Relaxed structures: amorphous SiO2/HfO2 with an oxide layer of 75% Gd and 25% Y

Each slab has the added oxide between SiO2 below and HfO2 above. Learned potentials melted, quenched and relaxed it. DFT then relaxed only its middle, for up to 12 steps.

A slab (Gd6Hf24O108Si24Y2), relaxed in r2SCAN:
164
Lattice="10.5 0 0 0 10.5 0 0 0 29" pbc="T T F"
O 4.016 4.548 5.213
O 1.372 5.433 5.332
O 9.2 5.596 5.284
O 5.059 8.904 5.293
O 6.581 5.103 5.418
O 3.246 7.139 5.392
O 7.426 7.683 5.458
O 7.062 10.428 5.53
O 5.934 2.507 5.576
O 8.515 2.015 5.679
O 2.529 9.743 5.67
Si 2.9 5.617 5.8
O 0.161 3.307 5.852
Si 5.436 4.038 5.884
Si 7.759 6.128 5.867
O 0.315 0.647 5.982
Si 0.003 4.905 6.005
Si 3.629 8.592 5.964
Si 6.535 8.962 5.959
Si 7.073 1.446 6.11
Si 9.963 1.967 6.382
Si 1.467 10.311 6.755
O 2.956 5.472 7.425
O 5.168 4.098 7.499
O 7.894 6.068 7.478
O 0.84 8.974 7.474
O 10.377 5.223 7.604
O 3.792 8.636 7.6
O 6.391 8.9 7.598
O 7.075 1.338 7.728
O 2.117 0.875 7.829
O 9.82 1.981 8.002
O 5.305 6.587 7.958
Si 4.356 5.309 8.223
O 4.625 1.343 8.308
Si 5.158 8.145 8.341
O 9.059 10.037 8.42
Si 9.157 5.873 8.457
Si 8.577 1.063 8.616
O 9.629 7.417 8.792
Si 10.229 8.906 8.756
Si 3.185 1.027 9.024
Si 5.995 1.459 9.389
O 4.347 5.059 9.826
O 8.979 5.085 9.778
O 7.682 1.478 9.869
O 5.066 8.225 9.932
O 3.251 10.124 9.87
O 2.696 2.097 10.173
O 5.526 2.791 10.155
O 0.171 9.285 10.279
O 5.735 0.169 10.357
Si 4.579 9.599 10.633
Si 5.29 4.201 10.857
Si 8.469 4.495 11.148
O 6.841 4.726 11.125
O 9.117 3.004 11.177
Si 2.25 1.833 11.735
O 1.224 0.609 11.781
Si 0.052 9.989 11.774
O 9.147 0.364 11.902
O 4.316 9.326 12.183
Si 8.678 1.875 12.285
O 4.756 4.245 12.371
O 1.731 3.152 12.498
O 8.873 5.173 12.536
O 3.585 1.392 12.658
O 7.215 2.188 12.848
O 0.141 8.999 13.041
Si 4.129 10.463 13.351
O 9.633 2.368 13.563
Y 6.768 4.185 13.593
Gd 0.226 4.609 13.669
O 2.262 5.486 14.024
O 5.518 0.191 14.114
Gd 3.345 3.619 14.054
O 2.92 9.918 14.251
Gd 2.317 7.662 14.567
O 10.41 6.545 14.941
O 5.378 3.18 15.071
Gd 9.696 9.06 15.117
Si 9.599 2.065 15.178
O 7.839 4.917 15.197
O 10.437 0.711 15.418
Hf 6.046 1.403 15.602
O 10.347 3.441 15.653
O 8.104 1.943 15.793
O 2.274 2.8 15.895
O 3.985 7.841 15.903
O 1.099 8.775 16.035
Gd 2.206 0.501 16.06
O 8.058 7.83 16.135
Hf 9.013 6.038 16.182
O 4.309 1.126 16.441
Hf 0.928 3.332 17.496
O 6.392 1.794 17.657
Gd 4.277 3.087 17.676
O 2.444 4.633 17.723
O 9.484 4.573 17.714
Hf 4.444 8.429 17.661
O 6.225 9.644 17.756
O 6.37 4.324 17.871
O 9.681 7.087 17.896
O 9.424 9.669 17.85
O 2.804 9.785 17.858
O 9.878 2.035 18.209
Hf 7.965 3.017 18.176
O 5.915 7.143 18.228
Hf 7.813 8.291 18.179
Y 1.003 8.382 18.247
O 2.065 1.866 18.292
O 3.08 7.274 18.564
Hf 6.127 0.479 19.326
Hf 9.509 0.424 19.383
O 4.474 1.685 19.434
Hf 6.266 5.567 19.387
Hf 2.865 0.468 19.481
Hf 2.501 5.63 19.456
Hf 9.689 5.724 19.452
O 7.936 6.818 19.613
O 7.835 1.619 19.651
O 0.828 4.279 19.778
O 4.377 4.69 19.796
O 0.86 6.835 19.792
O 0.89 10.012 19.83
O 7.966 4.287 19.871
O 4.474 9.637 19.865
O 7.856 9.602 19.87
O 2.644 0.303 21.533
O 6.147 0.301 21.531
O 9.644 0.302 21.536
O 2.646 5.55 21.522
O 6.148 5.552 21.521
O 9.646 5.55 21.52
O 2.646 3.022 21.72
O 6.143 3.023 21.721
O 9.644 3.023 21.722
O 2.646 8.276 21.725
O 6.144 8.275 21.725
O 9.646 8.275 21.726
Hf 0.895 4.137 22.003
Hf 4.395 4.136 22.005
Hf 7.894 4.137 22.003
Hf 0.895 9.39 22.018
Hf 4.396 9.388 22.015
Hf 7.895 9.389 22.016
Hf 2.645 1.553 23.115
Hf 6.144 1.551 23.114
Hf 9.643 1.555 23.117
Hf 2.645 6.798 23.108
Hf 6.144 6.798 23.108
Hf 9.644 6.797 23.108
O 0.896 0.257 23.492
O 4.399 0.254 23.489
O 7.893 0.256 23.492
O 0.895 2.698 23.532
O 4.393 2.696 23.536
O 7.893 2.698 23.533
O 0.895 5.502 23.477
O 4.396 5.502 23.478
O 7.897 5.503 23.478
O 0.895 7.942 23.537
O 4.394 7.942 23.537
O 7.893 7.943 23.536

A slab (Gd6Hf24O108Si24Y2), relaxed in r2SCAN:
164
Lattice="10.5 0 0 0 10.5 0 0 0 29" pbc="T T F"
O 6.726 3.791 5.186
O 4.233 2.712 5.255
O 1.91 1.123 5.645
O 9.252 4.657 5.682
O 4.84 5.424 5.849
Si 5.255 3.833 5.871
O 0.233 6.815 5.999
O 0.331 9.541 6.021
Si 3.357 1.663 6.172
Si 7.985 3.82 6.213
O 4.16 0.255 6.399
O 8.288 2.269 6.532
O 8.543 8.26 6.474
Si 10.364 5.351 6.637
Si 10.164 8.204 6.634
Si 1.011 0.326 6.746
O 1.026 4.237 6.78
O 6.202 9.382 6.873
O 4.175 7.852 7.005
Si 4.406 6.244 7.215
Si 4.647 9.438 7.253
O 10.489 1.35 7.452
O 2.946 2.609 7.453
O 5.408 3.419 7.467
Si 7.622 9.087 7.527
O 7.623 4.59 7.604
O 3.037 5.492 7.606
Si 8.918 1.454 7.77
Si 2.288 4.052 7.781
O 8.337 10.475 7.864
O 1.908 10.267 7.971
O 9.9 5.67 8.169
O 10.433 8.205 8.248
O 5.475 5.844 8.424
Si 6.268 4.406 8.457
O 4.267 9.809 8.794
O 7.386 8.302 8.912
O 8.599 2.178 9.168
Si 10.288 6.881 9.175
O 1.721 3.906 9.283
Si 2.797 10.139 9.389
O 6.562 3.82 9.898
O 6.172 1.269 10.138
Si 7.329 2.394 10.18
O 0.992 6.29 10.182
O 9.143 7.105 10.288
O 2.136 9.01 10.277
O 3.316 0.926 10.36
Si 7.775 7.97 10.428
Si 1.109 4.658 10.552
O 10.151 4.102 10.989
O 6.538 7.11 10.979
Si 4.814 1.084 11.114
O 8.101 9.167 11.48
O 7.937 2.728 11.658
O 4.461 5.642 11.72
O 2.123 4.379 11.774
O 5.122 10.192 11.906
O 4.807 2.314 12.134
Gd 1.47 8.104 12.115
Si 9.358 3.4 12.229
Si 5.629 6.673 12.215
O 0.082 9.944 12.194
Si 3.173 5.229 12.679
Si 9.228 9.191 12.671
O 10.183 2.238 12.948
O 4.898 7.861 13.033
O 9.705 7.678 13.073
O 2.875 9.611 13.11
Gd 1.466 0.93 13.246
Si 4.494 9.457 13.215
Gd 6.202 3.587 13.294
O 6.513 5.89 13.321
O 2.429 6.502 13.271
O 8.886 4.403 13.405
O 3.844 4.344 13.873
O 8.636 9.873 14.05
Gd 8.522 6.404 14.627
O 5.1 9.867 14.633
O 7.446 2.318 14.656
O 1.441 2.643 14.86
O 0.684 10.337 14.899
Gd 9.665 2.882 15.21
Si 9.718 9.943 15.336
O 6.039 4.46 15.497
Gd 5.046 6.355 15.473
Hf 3.042 3.431 15.576
O 6.874 7.511 15.612
O 4.493 2.109 15.719
O 9.492 8.462 16.017
O 9.215 4.862 16.135
Y 6.636 9.614 16.084
O 9.058 0.659 16.225
Hf 6.467 2.682 16.308
O 3.283 5.233 16.44
O 6.475 0.966 17.374
O 2.708 2.998 17.647
O 8.007 2.962 17.703
Y 4.151 1.081 17.791
O 5.277 6.164 17.831
O 5.06 9.565 17.832
O 10.44 2.772 17.859
O 0.158 6.382 17.921
O 5.29 3.143 18.043
Hf 9.492 8.11 18.023
O 0.084 9.928 18.039
Hf 9.191 4.751 18.192
Hf 9.179 1.049 18.287
Hf 3.991 4.659 18.266
O 8.135 6.643 18.349
O 7.992 9.465 18.292
O 2.42 0.973 19.208
O 2.361 8.119 19.239
Hf 1.332 2.827 19.291
Hf 6.326 9.969 19.347
Hf 6.452 6.306 19.435
Hf 6.662 2.823 19.514
O 2.428 4.782 19.483
Hf 1.312 6.47 19.529
Hf 1.379 9.822 19.535
O 7.691 4.564 19.598
O 7.792 1.166 19.711
O 5.203 1.157 19.886
O 10.491 1.194 19.926
O 10.452 4.578 19.858
O 10.367 8.109 19.945
O 5.178 4.703 19.998
O 5.727 8.116 19.98
O 1.154 2.892 21.574
O 6.404 2.894 21.573
O 1.152 6.382 21.575
O 6.403 6.385 21.575
O 1.15 9.883 21.571
O 6.4 9.888 21.57
O 3.877 2.885 21.774
O 9.125 2.886 21.768
O 3.874 6.383 21.775
O 9.124 6.385 21.771
O 3.872 9.881 21.768
O 9.123 9.886 21.762
Hf 4.986 1.133 22.055
Hf 10.238 1.136 22.054
Hf 4.991 4.635 22.062
Hf 10.241 4.635 22.058
Hf 4.986 8.132 22.058
Hf 10.237 8.135 22.054
Hf 2.402 2.882 23.161
Hf 7.652 2.884 23.158
Hf 2.401 6.38 23.163
Hf 7.652 6.385 23.16
Hf 2.399 9.879 23.159
Hf 7.651 9.885 23.154
O 1.104 1.136 23.528
O 6.355 1.138 23.527
O 1.107 4.635 23.536
O 6.358 4.638 23.537
O 1.103 8.132 23.53
O 6.356 8.139 23.529
O 3.544 1.127 23.581
O 8.796 1.133 23.579
O 3.55 4.63 23.587
O 8.8 4.633 23.581
O 3.545 8.132 23.585
O 8.796 8.138 23.58

A slab (Gd6Hf24O108Si24Y2), relaxed in r2SCAN:
164
Lattice="10.5 0 0 0 10.5 0 0 0 30" pbc="T T F"
O 2.177 1.953 5.328
O 4.917 3.121 5.59
O 10.025 1.533 5.746
O 7.594 2.522 5.842
O 1.139 9.95 5.848
O 7.888 10.375 5.975
Si 1.027 1.058 6.106
Si 3.613 2.255 6.101
O 4.228 0.771 6.274
Si 8.544 1.323 6.39
Si 6.32 3.353 6.427
O 6.665 4.953 6.434
O 7.317 7.693 6.372
O 0.892 7.412 6.586
O 9.104 5.886 6.707
O 3.289 8.769 6.726
O 0.946 4.78 6.928
Si 1.653 8.799 6.895
Si 7.544 6.204 7.014
Si 7.343 9.203 6.975
Si 0.102 6.146 7.236
Si 4.272 9.977 7.244
O 3.107 3.1 7.401
O 5.803 9.532 7.367
O 1.308 1.248 7.711
O 6.145 2.661 7.905
Si 2.081 4.221 7.936
O 8.712 1.345 8.035
O 3.034 5.487 8.291
O 8.376 9.32 8.255
O 1.35 9.315 8.436
O 3.615 0.023 8.629
O 7.179 6.339 8.593
Si 2.012 0.276 8.823
O 10.498 6.438 8.816
Si 8.544 0.18 9.159
O 1.23 3.718 9.25
Si 5.722 3.082 9.483
O 9.061 4.343 9.601
Si 7.762 5.352 9.771
O 4.215 3.483 10.036
O 6.534 4.372 9.986
O 9.829 10.296 10.015
Y 2.372 6.488 10.076
Si 0.069 4.236 10.247
Gd 9.581 8.075 10.224
O 7.307 10.35 10.216
O 2.132 0.545 10.415
O 6.142 1.92 10.467
O 2.845 8.482 10.696
O 8.109 6.364 10.952
O 0.548 5.573 11.063
Si 3.171 9.976 11.174
Si 6.253 0.534 11.256
O 4.778 10.334 11.277
O 10.436 3.175 11.516
Si 3.988 3.968 11.588
O 3.851 5.64 11.684
O 2.528 3.497 12.049
O 9.863 7.716 12.329
O 5.196 3.499 12.545
Si 1.069 3.276 12.722
Y 9.164 5.499 12.717
O 2.733 10.23 12.748
O 6.831 0.672 12.775
O 4.871 7.787 13
Si 4.006 6.463 13.206
O 1.269 1.927 13.559
O 0.178 10.111 13.604
Si 1.56 0.365 13.744
O 0.506 4.445 13.687
O 7.323 4.669 13.907
O 2.577 6.787 13.851
Si 5.775 4.128 13.97
Hf 9.625 8.528 14.089
O 4.776 5.41 14.179
Gd 4.257 9.308 14.345
O 7.85 9.329 14.332
Si 7.166 0.299 14.374
O 9.254 6.512 14.575
O 2.365 0.086 15.123
O 5.708 0.242 15.111
O 8.186 1.252 15.24
O 5.542 3.138 15.191
Gd 0.99 5.957 15.275
O 0.48 8.087 15.538
Gd 7.914 5.586 16.091
O 3.877 8.238 16.315
O 6.415 7.201 16.532
O 10.05 5.211 16.718
Gd 5.043 1.91 16.849
Gd 1.785 9.22 16.765
O 2.983 3.144 17.02
Hf 8.625 1.617 17.136
O 7.646 3.395 17.173
Si 5.085 7.679 17.265
O 10.355 2.711 17.396
O 0.137 0.208 17.572
O 3.19 0.467 17.71
O 6.903 0.728 17.723
Hf 1.615 1.895 17.911
O 4.588 6.38 18.212
O 1.752 6.041 18.25
Hf 10.29 4.479 18.528
Hf 3.317 4.582 18.457
O 8.329 5.756 18.528
O 5.237 8.796 18.528
O 5.14 3.599 18.557
O 8.601 8.873 18.906
O 1.657 8.901 18.967
O 1.627 3.548 19.12
Hf 7.097 4.019 19.063
Hf 6.939 10.1 19.425
O 8.697 0.837 19.537
Hf 10.302 9.929 19.501
O 8.882 3.385 19.596
Hf 3.4 10.098 19.564
O 1.654 0.932 19.739
O 5.12 0.698 19.778
Hf 1.627 7.044 20.047
Hf 8.546 7.107 20.06
Hf 5.09 7.076 20.155
O 3.409 5.484 20.323
O 10.459 5.55 20.296
O 6.678 5.533 20.351
O 10.36 8.043 20.414
O 6.794 8.138 20.444
O 3.445 8.163 20.454
O 6.806 2.906 20.97
O 3.433 2.837 21.222
O 10.328 0.24 21.412
O 6.976 0.344 21.422
O 10.45 2.784 21.407
O 3.353 0.328 21.48
Hf 8.687 1.871 21.45
Hf 5.129 1.813 21.614
Hf 1.682 1.886 21.685
O 1.623 6.308 22.049
O 5.125 6.307 22.044
O 8.637 6.304 22.048
Hf 3.394 4.773 22.246
Hf 6.899 4.771 22.246
Hf 10.394 4.77 22.247
O 1.643 3.785 22.744
O 5.144 3.787 22.743
O 1.627 8.878 22.726
O 5.133 8.88 22.714
O 8.627 8.874 22.729
O 8.643 3.781 22.753
Hf 3.375 9.979 23.263
Hf 6.876 9.979 23.274
Hf 10.373 9.977 23.273
O 1.633 0.815 23.428
O 5.132 0.815 23.43
O 8.634 0.811 23.446
Hf 5.131 7.215 23.849
Hf 1.63 7.21 23.855
Hf 8.633 7.207 23.856
O 3.384 5.96 23.987
O 6.884 5.962 23.984
O 10.384 5.956 23.993
O 3.386 8.401 24.566
O 6.873 8.4 24.575
O 10.38 8.397 24.574

A slab (Gd6Hf24O108Si24Y2), relaxed in r2SCAN:
164
Lattice="10.5 0 0 0 10.5 0 0 0 29" pbc="T T F"
O 7.251 0.693 5.118
O 0.292 7.362 5.149
O 4.544 0.043 5.202
O 9.718 9.804 5.234
O 3.735 7.748 5.343
O 1.915 9.595 5.274
O 5.562 2.706 5.592
O 0.119 4.393 5.566
Si 0.486 8.895 5.718
Si 3.477 9.357 5.724
Si 8.717 0.44 5.85
Si 5.759 1.071 5.755
O 9.642 1.796 5.848
O 4.323 5.068 5.848
Si 0.344 5.976 6.045
Si 3.5 6.407 6.305
Si 5.507 4.121 6.464
O 1.92 6.02 6.523
Si 10.071 3.192 6.561
O 6.832 5.11 6.595
O 9.479 6.137 6.975
O 8.721 3.647 7.325
O 8.28 10.356 7.321
O 5.866 0.78 7.351
O 0.529 8.757 7.352
O 3.595 9.379 7.352
Si 8.234 5.179 7.462
O 4.152 6.838 7.732
O 6.113 8.684 7.738
O 0.654 3.058 7.777
O 5.189 3.599 7.972
Si 6.819 10.139 8.005
Si 4.563 8.34 8.156
O 0.574 0.648 8.348
Si 0.458 9.596 8.725
O 7.992 5.611 8.988
Si 0.339 2.083 9.119
O 9.526 9.309 9.396
Si 4.855 3.814 9.534
O 6.864 0.09 9.598
O 1.522 8.838 9.749
O 4.422 8.566 9.766
O 9.427 1.825 9.868
O 3.449 4.401 9.943
O 0.564 6.226 9.918
O 5.102 2.273 10.104
O 1.316 2.601 10.287
O 5.907 4.809 10.271
Si 7.43 5.276 10.447
Si 5.954 1.045 10.609
Si 0.915 7.6 10.634
Gd 1.62 4.605 10.891
Gd 8.933 0.013 10.954
O 8.171 4.013 11.187
Si 4.475 9 11.318
O 7.665 6.502 11.459
O 5.116 10.48 11.451
O 7.119 1.582 11.627
O 10.299 8.277 11.621
O 1.961 7.028 11.85
O 5.256 7.841 12.159
O 3.106 9.249 12.173
Si 7.564 3.02 12.279
Hf 8.913 7.383 12.658
O 8.086 9.232 12.672
O 6.217 3.639 12.995
Si 2.382 8.073 13.048
O 10.101 5.611 13.26
O 8.621 2.632 13.414
Si 5.071 7.491 13.753
O 1.835 4.399 14.025
O 3.465 7.288 13.988
O 1.289 8.764 13.991
O 5.738 6.027 14.109
Si 5.841 4.446 14.338
Si 0.327 4.95 14.498
O 8.696 7.614 14.632
O 5.676 8.663 14.645
Y 7.591 9.575 14.733
O 2.694 1.914 14.884
O 4.377 3.833 14.871
Si 2.764 3.511 15.032
Gd 1.325 0.004 15.216
O 9.655 0.663 15.188
Hf 8.588 2.253 15.34
O 10.258 3.623 15.368
O 6.892 1.135 15.473
O 6.911 4.038 15.505
Gd 4.793 1.43 15.946
O 0.394 5.845 15.884
O 3.399 10.206 16.378
Y 9.553 7.507 16.479
O 2.358 3.867 16.605
O 0.358 9.216 16.75
O 7.691 8.73 16.933
Hf 0.045 4.287 17.343
O 8.833 3.023 17.393
O 4.904 3.049 17.647
Gd 6.916 4.346 17.71
O 5.352 0.517 18.046
O 8.967 5.671 17.951
O 5.106 5.717 18.131
O 1.751 0.674 18.237
Hf 3.492 4.494 18.225
O 1.655 5.543 18.288
Hf 3.498 9.862 18.279
O 8.825 0.057 18.466
Hf 6.95 9.612 18.484
Hf 0.202 9.786 18.581
O 4.978 8.531 18.706
O 2.102 8.578 18.949
O 0.47 3.061 18.966
O 10.165 7.919 19.148
O 6.864 2.977 19.429
Hf 5.275 1.867 19.587
Gd 8.809 1.963 19.575
O 3.409 3.096 19.654
Hf 1.569 6.829 19.742
Hf 5.397 6.895 19.731
O 7.248 8.002 19.654
Hf 8.741 6.616 19.761
Hf 1.778 1.851 19.854
O 3.544 0.518 20.103
O 6.984 5.585 20.118
O 3.484 6.02 20.115
O 6.829 0.475 20.158
O 0.14 0.6 20.247
O 10.464 5.675 20.277
O 1.744 3.922 21.781
O 5.243 3.92 21.779
O 8.74 3.923 21.782
O 1.745 9.173 21.778
O 5.242 9.169 21.78
O 8.741 9.172 21.777
O 1.744 1.199 21.974
O 5.242 1.196 21.974
O 8.742 1.198 21.973
O 1.742 6.447 21.972
O 5.242 6.445 21.974
O 8.742 6.447 21.973
Hf 3.492 0.082 22.265
Hf 6.992 0.082 22.264
Hf 10.492 0.085 22.261
Hf 3.491 5.331 22.262
Hf 6.991 5.331 22.265
Hf 10.491 5.333 22.265
Hf 1.744 2.667 23.365
Hf 5.243 2.666 23.363
Hf 8.743 2.667 23.364
Hf 1.743 7.918 23.361
Hf 5.243 7.915 23.363
Hf 8.743 7.918 23.361
O 3.493 3.958 23.736
O 6.99 3.958 23.737
O 10.492 3.961 23.738
O 3.492 9.208 23.737
O 6.993 9.209 23.736
O 10.492 9.211 23.73
O 3.492 1.518 23.792
O 6.993 1.517 23.79
O 10.492 1.519 23.789
O 3.491 6.767 23.787
O 6.992 6.767 23.79
O 10.492 6.77 23.789

A slab (Gd6Hf24O108Si24Y2), relaxed in r2SCAN:
164
Lattice="10.5 0 0 0 10.5 0 0 0 29" pbc="T T F"
O 6.674 5.241 5.101
O 9.338 4.465 5.242
O 5.724 2.921 5.346
O 8.583 6.984 5.331
O 5.652 0.36 5.475
O 0.932 2.723 5.618
O 3.814 4.537 5.556
O 0.122 8.522 5.573
O 7.84 9.416 5.569
Si 8.158 5.497 5.731
O 5.369 8.294 5.721
O 1.144 0.239 5.816
Si 5.435 4.437 5.8
O 3.397 1.702 5.909
O 3.029 6.829 5.938
Si 9.041 8.372 5.987
Si 5.002 1.686 6.091
Si 6.322 9.556 6.135
Si 0.051 3.935 6.196
Si 1.845 1.586 6.318
O 1.177 5.092 6.418
Si 1.333 9.261 6.42
Si 2.759 5.348 6.519
O 2.973 9.179 6.463
Si 4.019 7.942 6.553
O 5.596 4.886 7.362
O 8.157 5.403 7.358
O 5.412 1.902 7.637
O 9.838 3.473 7.59
O 8.956 8.503 7.609
O 6.14 9.698 7.753
O 1.737 1.59 7.938
O 4.577 7.365 7.99
O 0.969 8.95 7.976
O 3.217 5.222 8.102
Si 8.679 4.283 8.409
Si 4.744 5.787 8.415
Si 9.995 9.21 8.621
O 9.903 0.354 8.671
O 7.448 3.324 8.867
Si 6.12 2.394 9.006
Si 0.804 1.098 9.177
Si 5.782 9.978 9.262
O 4.189 10.214 9.321
O 6.54 0.932 9.742
O 9.289 5.059 9.67
O 4.997 3.056 9.938
O 5.332 5.794 9.875
O 1.697 0.065 10.077
O 9.649 8.767 10.142
O 0.422 2.301 10.174
O 6.389 8.961 10.342
Si 3.215 10.433 10.607
O 2.598 3.621 11.025
Si 4.047 2.88 11.255
Si 9.446 5.314 11.283
Gd 6.426 6.871 11.34
O 3.701 1.281 11.36
Si 1.105 3.09 11.425
O 10.238 6.713 11.591
O 3.476 9.166 11.585
Si 9.819 8.273 11.705
O 0.039 4.24 11.792
Gd 7.307 0.014 11.859
O 7.993 5.455 11.923
O 8.337 8.52 12.453
O 0.484 8.957 12.545
O 4.809 3.357 12.571
O 1.295 2.201 12.781
Si 4.428 8.97 12.91
O 5.099 7.505 12.967
O 5.608 10.068 13.013
O 7.826 1.705 13.134
O 3.283 9.179 14.117
Y 1.348 7.991 14.219
Hf 1.156 2.709 14.633
Gd 5.253 3.303 14.63
O 10.441 4.185 14.606
Si 8.217 1.58 14.669
O 9.824 1.516 14.93
Gd 7.968 8.039 14.929
O 2.938 3.668 14.976
O 9.965 8.639 15.122
O 7.582 0.027 15.211
O 4.939 1.159 15.366
O 8.521 6.029 15.442
O 5.042 5.355 15.634
O 7.338 2.523 15.659
O 1.457 6.255 15.684
Hf 3.478 10.203 15.886
Si 6.132 0.213 16.035
O 1.878 1.207 15.955
O 5.332 9.298 16.046
Hf 10.204 5.174 16.21
Hf 3.2 5.248 16.297
O 1.872 9.027 16.319
Gd 10.435 10.375 16.313
Gd 6.939 5.575 17.097
O 0.975 3.757 17.169
O 7.941 7.671 17.399
O 8.769 4.13 17.514
O 3.42 6.957 17.501
O 6.306 0.704 17.572
O 8.94 0.869 17.581
O 6.029 3.677 17.642
O 3.488 3.885 17.729
O 3.536 0.506 17.784
Hf 2.292 2.222 17.9
Hf 7.473 2.37 17.99
Hf 1.668 7.881 17.999
O 0.189 6.454 18.196
O 0.073 9.213 18.374
O 0.745 1.708 18.978
O 5.727 5.863 18.992
Hf 9.036 7.565 19.001
Y 10.1 4.07 19.246
Hf 9.709 0.405 19.343
Hf 4.918 0.558 19.288
Hf 4.772 4.03 19.301
Hf 4.432 7.381 19.318
O 5.369 9.151 19.36
O 2.686 8.608 19.503
O 6.015 2.223 19.595
O 3.374 2.231 19.686
O 8.657 2.247 19.708
O 8.516 5.76 19.709
O 3.306 5.626 19.848
O 8.447 9.317 19.822
O 4.405 0.432 21.389
O 9.656 0.441 21.394
O 4.399 3.936 21.384
O 9.65 3.95 21.391
O 4.406 7.431 21.392
O 9.658 7.455 21.401
O 1.875 0.439 21.586
O 7.125 0.44 21.59
O 1.869 3.939 21.577
O 7.122 3.945 21.584
O 1.876 7.442 21.589
O 7.128 7.444 21.596
Hf 2.986 2.19 21.866
Hf 8.235 2.194 21.871
Hf 2.989 5.688 21.868
Hf 8.24 5.694 21.88
Hf 2.991 9.189 21.873
Hf 8.244 9.194 21.885
Hf 0.402 0.443 22.979
Hf 5.651 0.437 22.977
Hf 0.402 3.942 22.974
Hf 5.647 3.938 22.973
Hf 0.407 7.444 22.984
Hf 5.653 7.436 22.981
O 4.35 2.189 23.343
O 9.601 2.201 23.345
O 4.354 5.681 23.346
O 1.545 2.193 23.396
O 6.792 2.19 23.396
O 1.551 5.688 23.395
O 6.797 5.687 23.405
O 9.609 5.698 23.354
O 1.551 9.194 23.401
O 4.356 9.185 23.35
O 6.797 9.19 23.407
O 9.607 9.202 23.365

A slab (Gd6Hf24O108Si24Y2), relaxed in r2SCAN:
164
Lattice="10.5 0 0 0 10.5 0 0 0 29" pbc="T T F"
O 9.456 5.36 5.117
O 6.75 5.894 5.138
O 4.896 7.964 5.113
O 4.37 0.25 5.413
O 0.571 7.324 5.413
O 1.628 4.806 5.499
O 2.514 9.02 5.514
O 4.18 5.397 5.571
Si 5.356 6.507 5.732
Si 4.083 9.208 5.837
O 6.089 2.103 5.88
O 3.513 2.834 5.858
Si 8.049 5.33 5.944
Si 0.357 5.767 5.852
O 0.042 10.028 5.867
Si 1.043 8.726 6.074
Si 4.574 1.642 6.231
Si 3.06 4.377 6.172
O 7.927 3.803 6.452
O 8.487 1.21 6.649
Si 7.349 2.369 6.86
Si 9.803 0.37 7.071
O 8.207 6.273 7.264
O 5.62 6.753 7.314
O 4.476 9.098 7.418
O 0.142 5.611 7.473
O 1.114 8.47 7.666
O 4.504 1.344 7.836
O 0.369 1.413 7.776
O 2.906 4.525 7.795
O 9.441 9.755 8.2
Si 4.758 7.742 8.252
O 6.78 2.412 8.396
Si 9.351 6.058 8.378
O 3.315 7.041 8.418
Si 0.017 8.71 8.824
Si 5.54 1.592 9.043
Si 3.092 5.567 8.995
O 9.647 7.401 9.162
Si 0.489 1.566 9.429
O 9.051 4.949 9.502
O 6.18 0.21 9.565
O 0.513 3.163 9.741
O 5.331 8.04 9.727
O 4.397 5.004 9.794
O 9.593 1.071 10.132
O 1.881 5.736 10.05
O 1.73 0.82 10.217
O 4.799 2.405 10.233
O 0.704 9.024 10.239
Si 9.924 4.071 10.518
Si 4.378 3.811 10.906
O 3.23 9.091 10.894
Si 1.813 9.876 11.04
Si 6.856 10.307 10.986
O 7.982 9.192 11.12
Si 4.692 8.475 11.186
O 8.784 3.216 11.306
Si 8.975 1.559 11.564
O 2.871 3.869 11.567
Si 1.829 5.149 11.57
O 7.396 1.179 11.691
O 0.237 4.797 11.726
O 5.594 9.688 11.848
O 5.361 4.219 12.102
O 5.055 7.27 12.202
O 1.534 9.92 12.644
Y 7.285 7.922 12.726
O 9.928 1.325 12.782
Y 7.37 4.263 12.846
O 2.107 6.102 12.82
O 8.406 6.091 12.841
Gd 4.218 5.561 13.661
Gd 10.286 6.01 14.005
O 10.395 8.241 14.008
Si 1.017 9.415 14.108
O 8.041 2.986 14.331
O 3.437 3.946 14.74
O 0.507 4.117 14.739
O 6.348 5.033 14.846
O 7.273 8.371 14.815
Gd 10.079 2.122 14.862
O 2.292 8.846 14.992
O 0.24 10.449 15.096
O 4.311 7.177 15.248
O 1.805 6.321 15.834
Si 2.871 7.594 15.85
Hf 7.1 3.388 16.027
Hf 2.063 4.106 16
O 9.114 6.464 15.958
Gd 9.179 8.753 15.956
O 1.472 2.252 16.198
Gd 6.334 6.901 16.197
O 5.742 2.124 16.496
O 8.653 2.202 16.709
O 2.98 7.776 17.498
Gd 1.834 0.687 17.617
O 7.349 4.876 17.565
O 7.689 7.882 17.574
O 3.184 4.793 17.685
O 10.229 10.032 17.737
O 3.87 10.197 17.721
O 0.172 4.888 17.852
O 0.168 7.514 17.875
O 7.134 0.072 18.048
Hf 9.028 6.327 18.04
Hf 5.24 1.071 18.128
Hf 1.791 6.251 18.276
Hf 8.973 1.068 18.351
O 3.38 2.117 18.495
O 0.352 1.95 18.765
O 5.446 7.879 19.04
O 5.663 2.682 19.271
Hf 3.69 8.886 19.292
Hf 7.098 8.918 19.331
Hf 3.77 3.816 19.362
O 8.558 2.678 19.479
Hf 10.445 3.69 19.481
Hf 7.045 4.054 19.478
Hf 0.108 8.865 19.46
O 1.985 7.583 19.718
O 8.857 7.736 19.651
O 1.838 10.124 19.736
O 8.883 5.126 19.832
O 1.848 4.742 19.878
O 5.338 5.084 19.905
O 5.305 10.284 19.898
O 8.938 10.262 19.953
O 0.115 3.833 21.525
O 3.622 3.834 21.527
O 7.115 3.83 21.529
O 0.115 9.083 21.525
O 3.625 9.083 21.526
O 7.115 9.081 21.529
O 0.114 1.107 21.718
O 3.617 1.108 21.72
O 7.114 1.106 21.726
O 0.117 6.358 21.717
O 3.619 6.358 21.721
O 7.117 6.357 21.723
Hf 1.867 5.244 22.009
Hf 5.368 5.241 22.013
Hf 8.866 5.242 22.011
Hf 1.867 10.494 22.009
Hf 5.365 10.491 22.014
Hf 8.864 10.492 22.012
Hf 0.116 2.578 23.107
Hf 3.617 2.578 23.11
Hf 7.115 2.577 23.112
Hf 0.118 7.828 23.108
Hf 3.62 7.828 23.11
Hf 7.118 7.827 23.112
O 1.864 1.43 23.533
O 5.363 1.427 23.54
O 8.867 1.429 23.537
O 1.865 3.87 23.479
O 5.366 3.868 23.486
O 8.864 3.87 23.483
O 1.867 6.68 23.535
O 5.368 6.677 23.539
O 8.869 6.679 23.535
O 1.868 9.12 23.478
O 5.367 9.118 23.488
O 8.867 9.12 23.485
